Relaxed surfaces of MoOsB4 (Pmmn)

Miller indices refer to the conventional cell with roughly a = 7.5 Å, b = 2.9 Å, c = 5.1 Å. A slab's termination, or an adsorbate's site, needn't be the most stable one. Unless it was free, the lattice is the bulk crystal's, which may come from another functional.

A (011) slab (32 B, 8 Mo and 8 Os atoms), relaxed in r2SCAN:
48
Lattice="5.8385 0 0 0 7.5037 0 0 0 22.9652" pbc="T T F"
Mo 5.17 5.628 7.37
B 2.222 0.301 7.468
B 5.172 0.357 7.464
B 5.172 3.394 7.464
B 2.222 3.451 7.468
Os 2.218 5.628 7.518
B 0.762 4.116 8.032
B 3.706 4.095 8.035
B 0.762 7.14 8.032
B 3.706 7.16 8.035
Mo 3.67 1.876 8.12
Os 0.794 1.876 8.16
B 3.702 0.332 9.794
B 0.795 0.352 9.814
B 0.795 3.399 9.814
B 3.702 3.42 9.794
Os 0.749 5.628 9.834
Mo 3.746 5.628 9.804
Mo 2.241 1.876 10.597
Os 5.174 1.876 10.642
B 2.255 4.091 10.646
B 5.157 4.114 10.637
B 5.157 7.142 10.637
B 2.255 7.164 10.646
B 2.268 0.339 12.319
B 5.205 0.362 12.328
B 2.268 3.413 12.319
B 5.205 3.39 12.328
Os 5.188 5.628 12.323
Mo 2.283 5.628 12.368
Os 3.775 1.876 13.131
Mo 0.777 1.876 13.161
B 0.822 4.084 13.172
B 3.728 4.104 13.151
B 0.822 7.172 13.172
B 3.728 7.151 13.151
Mo 0.854 5.628 14.845
Os 3.73 5.628 14.805
B 0.817 0.344 14.93
B 3.762 0.364 14.934
B 0.817 3.408 14.93
B 3.762 3.388 14.934
Os 2.306 1.876 15.447
B 2.302 4.053 15.497
B 5.19 4.109 15.501
B 5.19 7.146 15.501
B 2.302 7.203 15.497
Mo 5.192 1.876 15.596

A (011) slab with H2O added as an adsorbate (64 B, 2 H, 16 Mo, 1 O and 16 Os atoms), relaxed in r2SCAN with the first 48 atoms held:
99
Lattice="5.8385 7.5037 0 -5.8385 7.5037 0 0 0 22.9652" pbc="T T F"
Mo -0.668 5.628 6.12
Mo -0.668 13.131 6.12
B -0.667 3.394 6.214
B 2.222 3.451 6.218
B -3.616 7.805 6.218
B 2.222 7.805 6.218
B -0.667 7.861 6.214
B 5.172 7.861 6.214
B -0.667 10.898 6.214
B 2.222 10.955 6.218
Os -3.62 5.628 6.268
Os 2.218 5.628 6.268
B -2.132 4.095 6.785
B 0.762 4.116 6.782
B -5.077 7.14 6.782
B 0.762 7.14 6.782
B -2.132 7.16 6.785
B 3.706 7.16 6.785
B -2.132 11.599 6.785
B 0.762 11.62 6.782
Os 0.794 1.876 6.91
Mo -2.169 9.38 6.87
Os 0.794 9.38 6.91
Mo 3.67 9.38 6.87
B -2.136 3.42 8.544
B -2.136 7.835 8.544
B 3.702 7.835 8.544
B -2.136 10.924 8.544
B 0.795 3.399 8.564
Mo -2.092 5.628 8.554
Os 0.749 5.628 8.584
Mo 3.746 5.628 8.554
B -5.043 7.856 8.564
B 0.795 7.856 8.564
B 0.795 10.903 8.564
Os 0.749 13.131 8.584
Mo -3.598 9.38 9.347
Mo 2.241 9.38 9.347
Os -0.664 1.876 9.392
B -0.681 4.114 9.387
B 2.255 4.091 9.396
B -0.681 7.142 9.387
B 5.157 7.142 9.387
B -3.583 7.164 9.396
B 2.255 7.164 9.396
Os -0.664 9.38 9.392
B -0.681 11.618 9.387
B 2.255 11.595 9.396
B -0.632 3.391 11.078
B 2.268 3.414 11.07
Mo -3.557 5.627 11.119
Os -0.651 5.628 11.073
Mo 2.282 5.629 11.119
B -3.571 7.841 11.07
B 2.269 7.843 11.07
B -0.635 7.867 11.079
B 5.206 7.865 11.078
B -0.635 10.892 11.079
B 2.269 10.916 11.07
Os -0.651 13.132 11.073
Mo 0.779 1.876 11.912
B -2.111 4.106 11.902
B 0.822 4.086 11.924
B 3.728 7.15 11.902
B -5.017 7.17 11.924
B -2.11 7.152 11.9
B 0.82 7.173 11.924
Os -2.067 9.38 11.874
Mo 0.777 9.38 11.912
Os 3.778 9.38 11.882
B -2.11 11.608 11.9
B 0.82 11.587 11.923
Os -2.101 5.633 13.553
Mo 0.861 5.631 13.601
Os 3.737 5.623 13.553
Mo 0.861 13.129 13.601
B -2.075 3.394 13.68
B 0.822 3.41 13.676
B -5.016 7.846 13.675
B -2.076 7.877 13.678
B 0.824 7.856 13.672
B 3.763 7.861 13.68
B -2.076 10.882 13.679
B 0.824 10.904 13.674
B -0.643 4.111 14.248
B -0.646 7.147 14.242
B 5.196 7.145 14.248
Os -3.537 9.38 14.201
Os 2.319 9.38 14.194
B -0.646 11.614 14.24
Mo -0.643 1.876 14.34
B 2.306 4.053 14.257
B -3.532 7.203 14.256
B 2.303 7.213 14.272
B 2.304 11.547 14.273
Mo -0.64 9.379 14.385
O -0.127 9.391 16.609
H 0.419 8.613 16.781
H 0.456 10.147 16.757

A (011) slab with NH3 added as an adsorbate (64 B, 3 H, 16 Mo, 1 N and 16 Os atoms), relaxed in r2SCAN with the first 48 atoms held:
100
Lattice="5.8385 7.5037 0 -5.8385 7.5037 0 0 0 22.9652" pbc="T T F"
Mo -0.668 5.628 6.12
Mo -0.668 13.131 6.12
B -0.667 3.394 6.214
B 2.222 3.451 6.218
B -3.616 7.805 6.218
B 2.222 7.805 6.218
B -0.667 7.861 6.214
B 5.172 7.861 6.214
B -0.667 10.898 6.214
B 2.222 10.955 6.218
Os -3.62 5.628 6.268
Os 2.218 5.628 6.268
B -2.132 4.095 6.785
B 0.762 4.116 6.782
B -5.077 7.14 6.782
B 0.762 7.14 6.782
B -2.132 7.16 6.785
B 3.706 7.16 6.785
B -2.132 11.599 6.785
B 0.762 11.62 6.782
Os 0.794 1.876 6.91
Mo -2.169 9.38 6.87
Os 0.794 9.38 6.91
Mo 3.67 9.38 6.87
B -2.136 3.42 8.544
B -2.136 7.835 8.544
B 3.702 7.835 8.544
B -2.136 10.924 8.544
B 0.795 3.399 8.564
Mo -2.092 5.628 8.554
Os 0.749 5.628 8.584
Mo 3.746 5.628 8.554
B -5.043 7.856 8.564
B 0.795 7.856 8.564
B 0.795 10.903 8.564
Os 0.749 13.131 8.584
Mo -3.598 9.38 9.347
Mo 2.241 9.38 9.347
Os -0.664 1.876 9.392
B -0.681 4.114 9.387
B 2.255 4.091 9.396
B -0.681 7.142 9.387
B 5.157 7.142 9.387
B -3.583 7.164 9.396
B 2.255 7.164 9.396
Os -0.664 9.38 9.392
B -0.681 11.618 9.387
B 2.255 11.595 9.396
B -0.634 3.391 11.078
B 2.267 3.414 11.071
Mo -3.557 5.627 11.118
Os -0.651 5.628 11.074
Mo 2.281 5.628 11.118
B -3.572 7.842 11.071
B 2.27 7.843 11.07
B -0.634 7.868 11.08
B 5.205 7.864 11.078
B -0.634 10.891 11.08
B 2.27 10.916 11.07
Os -0.651 13.131 11.074
Mo 0.778 1.876 11.91
B -2.111 4.107 11.902
B 0.821 4.086 11.923
B 3.727 7.149 11.902
B -5.018 7.17 11.923
B -2.111 7.152 11.902
B 0.821 7.173 11.925
Os -2.07 9.379 11.872
Mo 0.782 9.38 11.911
Os 3.777 9.38 11.882
B -2.111 11.607 11.901
B 0.821 11.586 11.925
Os -2.103 5.633 13.554
Mo 0.86 5.629 13.601
Os 3.736 5.623 13.554
Mo 0.86 13.13 13.602
B -2.076 3.393 13.681
B 0.822 3.409 13.672
B -5.017 7.847 13.672
B -2.079 7.878 13.68
B 0.823 7.856 13.678
B 3.763 7.863 13.68
B -2.079 10.881 13.68
B 0.823 10.903 13.678
B -0.644 4.109 14.247
B -0.648 7.148 14.239
B 5.195 7.146 14.247
Os -3.54 9.38 14.205
Os 2.318 9.38 14.2
B -0.648 11.611 14.238
Mo -0.642 1.876 14.34
B 2.303 4.048 14.266
B -3.536 7.208 14.266
B 2.304 7.208 14.265
B 2.304 11.552 14.265
Mo -0.642 9.379 14.39
N -0.347 9.383 16.651
H 0.145 8.557 16.97
H 0.174 10.194 16.96
H -1.258 9.402 17.1

A (011) slab with NH3 added as an adsorbate (64 B, 3 H, 16 Mo, 1 N and 16 Os atoms), relaxed in r2SCAN with the first 48 atoms held:
100
Lattice="5.8385 7.5037 0 -5.8385 7.5037 0 0 0 22.9652" pbc="T T F"
Mo -0.668 5.628 6.12
Mo -0.668 13.131 6.12
B -0.667 3.394 6.214
B 2.222 3.451 6.218
B -3.616 7.805 6.218
B 2.222 7.805 6.218
B -0.667 7.861 6.214
B 5.172 7.861 6.214
B -0.667 10.898 6.214
B 2.222 10.955 6.218
Os -3.62 5.628 6.268
Os 2.218 5.628 6.268
B -2.132 4.095 6.785
B 0.762 4.116 6.782
B -5.077 7.14 6.782
B 0.762 7.14 6.782
B -2.132 7.16 6.785
B 3.706 7.16 6.785
B -2.132 11.599 6.785
B 0.762 11.62 6.782
Os 0.794 1.876 6.91
Mo -2.169 9.38 6.87
Os 0.794 9.38 6.91
Mo 3.67 9.38 6.87
B -2.136 3.42 8.544
B -2.136 7.835 8.544
B 3.702 7.835 8.544
B -2.136 10.924 8.544
B 0.795 3.399 8.564
Mo -2.092 5.628 8.554
Os 0.749 5.628 8.584
Mo 3.746 5.628 8.554
B -5.043 7.856 8.564
B 0.795 7.856 8.564
B 0.795 10.903 8.564
Os 0.749 13.131 8.584
Mo -3.598 9.38 9.347
Mo 2.241 9.38 9.347
Os -0.664 1.876 9.392
B -0.681 4.114 9.387
B 2.255 4.091 9.396
B -0.681 7.142 9.387
B 5.157 7.142 9.387
B -3.583 7.164 9.396
B 2.255 7.164 9.396
Os -0.664 9.38 9.392
B -0.681 11.618 9.387
B 2.255 11.595 9.396
B -0.634 3.387 11.078
B 2.269 3.413 11.07
Mo -3.555 5.628 11.118
Os -0.65 5.628 11.077
Mo 2.283 5.628 11.118
B -3.57 7.842 11.07
B 2.269 7.843 11.068
B -0.634 7.868 11.078
B 5.204 7.868 11.078
B -0.634 10.891 11.077
B 2.268 10.916 11.068
Os -0.65 13.131 11.077
Mo 0.781 1.876 11.916
B -2.112 4.102 11.901
B 0.822 4.082 11.92
B -5.016 7.174 11.92
B -2.108 7.151 11.897
B 0.822 7.174 11.921
B 3.726 7.153 11.901
Os -2.068 9.38 11.896
Mo 0.778 9.38 11.909
Os 3.775 9.38 11.881
B -2.108 11.609 11.897
B 0.822 11.585 11.92
Os -2.104 5.642 13.552
Mo 0.848 5.629 13.595
Os 3.734 5.614 13.552
Mo 0.848 13.13 13.595
B -2.081 3.4 13.686
B 0.808 3.408 13.674
B -5.03 7.848 13.675
B 0.818 7.845 13.67
B -2.068 7.883 13.679
B 3.758 7.856 13.686
B -2.068 10.877 13.677
B 0.818 10.914 13.669
B 2.306 4.085 14.196
B -3.532 7.17 14.195
Os 2.305 9.38 14.194
Mo -0.665 1.876 14.33
B -0.65 4.107 14.27
B -0.646 7.15 14.269
B 5.189 7.149 14.27
B 2.296 7.199 14.251
Os -3.533 9.381 14.254
B -0.646 11.609 14.27
B 2.296 11.561 14.251
Mo -0.62 9.38 14.356
N -3.872 9.379 16.452
H 1.452 2.698 16.751
H -4.384 8.556 16.752
H -2.982 9.381 16.937
